Relaxed structures: Im-3m Cr(100) on Im-3m W(100)

5 cells of Cr(100) on 4 of W(100), with [02-1] along [001]; the film is strained by −4.2% and −4.2% in the plane and +4.7% along its normal. The learned potential PET-MAD placed the film on the substrate, for up to three pairs of terminations. DFT then relaxed up to 6 Å on each side of the interface, with the rest of the substrate held and the rest of the film rigid, and the same atoms of each slab alone.

The interface (Cr40W32), relaxed in r2SCAN+rVV10:
72
Lattice="6.3177 0 0 0 6.3177 0 0 0 38.4" pbc="T T F"
W 1.586 1.579 7.361
W 4.745 1.579 7.361
W 1.586 4.738 7.361
W 4.745 4.738 7.361
W 0.002 0.001 8.757
W 3.161 0.001 8.757
W 0.002 3.159 8.757
W 3.161 3.159 8.757
W 1.58 1.579 10.407
W 4.739 1.579 10.407
W 1.58 4.738 10.407
W 4.739 4.738 10.407
W 0 0 11.951
W 3.159 0 11.951
W 0 3.159 11.951
W 3.159 3.159 11.951
W 4.738 1.579 13.532
W 1.58 4.738 13.532
W 1.579 1.579 13.555
W 4.738 4.738 13.552
W 3.166 0.008 15.116
W 3.15 3.166 15.116
W 6.311 3.15 15.116
W 0.009 6.31 15.116
W 4.739 1.579 16.626
W 1.58 4.738 16.626
W 1.58 1.579 16.793
W 4.739 4.738 16.758
W 3.444 0.28 18.372
W 6.033 2.878 18.372
W 2.879 3.444 18.372
W 0.281 6.033 18.372
Cr 1.58 1.579 20.003
Cr 5.305 0.337 20.322
Cr 4.172 2.822 20.322
Cr 0.337 4.172 20.322
Cr 2.823 5.305 20.322
Cr 3.456 0.932 21.685
Cr 6.022 2.227 21.685
Cr 2.227 3.456 21.685
Cr 0.933 6.021 21.685
Cr 4.739 4.738 21.771
Cr 5.368 0.323 23.216
Cr 1.58 1.58 23.176
Cr 4.11 2.836 23.216
Cr 0.324 4.109 23.216
Cr 2.837 5.367 23.216
Cr 3.473 0.948 24.687
Cr 6.005 2.211 24.687
Cr 2.212 3.473 24.687
Cr 4.739 4.739 24.705
Cr 0.948 6.004 24.687
Cr 5.371 0.316 26.167
Cr 1.58 1.58 26.167
Cr 4.107 2.843 26.167
Cr 0.317 4.107 26.167
Cr 2.844 5.37 26.167
Cr 3.475 0.948 27.712
Cr 6.003 2.211 27.712
Cr 2.212 3.475 27.712
Cr 4.739 4.739 27.712
Cr 0.948 6.002 27.712
Cr 5.371 0.316 29.256
Cr 1.58 1.58 29.256
Cr 4.107 2.843 29.256
Cr 0.317 4.107 29.256
Cr 2.844 5.37 29.256
Cr 3.475 0.948 30.8
Cr 6.003 2.211 30.8
Cr 2.212 3.475 30.8
Cr 4.739 4.739 30.8
Cr 0.948 6.002 30.8

The strained slab of Im-3m Cr(100) alone (Cr40), relaxed in r2SCAN+rVV10:
40
Lattice="6.3177 0 0 0 6.3177 0 0 0 24" pbc="T T F"
Cr 5.372 0.317 6.723
Cr 1.582 1.58 6.723
Cr 4.109 2.844 6.723
Cr 0.318 4.107 6.723
Cr 2.845 5.371 6.723
Cr 3.477 0.949 8.243
Cr 6.004 2.212 8.243
Cr 2.214 3.476 8.243
Cr 4.741 4.739 8.243
Cr 0.95 6.003 8.243
Cr 5.372 0.317 9.766
Cr 1.582 1.58 9.766
Cr 4.109 2.844 9.766
Cr 0.318 4.107 9.766
Cr 2.845 5.371 9.766
Cr 3.477 0.949 11.269
Cr 6.004 2.212 11.269
Cr 2.214 3.476 11.269
Cr 4.741 4.739 11.269
Cr 0.95 6.003 11.269
Cr 5.372 0.317 12.772
Cr 1.582 1.58 12.772
Cr 4.109 2.844 12.772
Cr 0.318 4.107 12.772
Cr 2.845 5.371 12.772
Cr 3.477 0.949 14.316
Cr 6.004 2.212 14.316
Cr 2.214 3.476 14.316
Cr 4.741 4.739 14.316
Cr 0.95 6.003 14.316
Cr 5.372 0.317 15.861
Cr 1.582 1.58 15.861
Cr 4.109 2.844 15.861
Cr 0.318 4.107 15.861
Cr 2.845 5.371 15.861
Cr 3.477 0.949 17.405
Cr 6.004 2.212 17.405
Cr 2.214 3.476 17.405
Cr 4.741 4.739 17.405
Cr 0.95 6.003 17.405
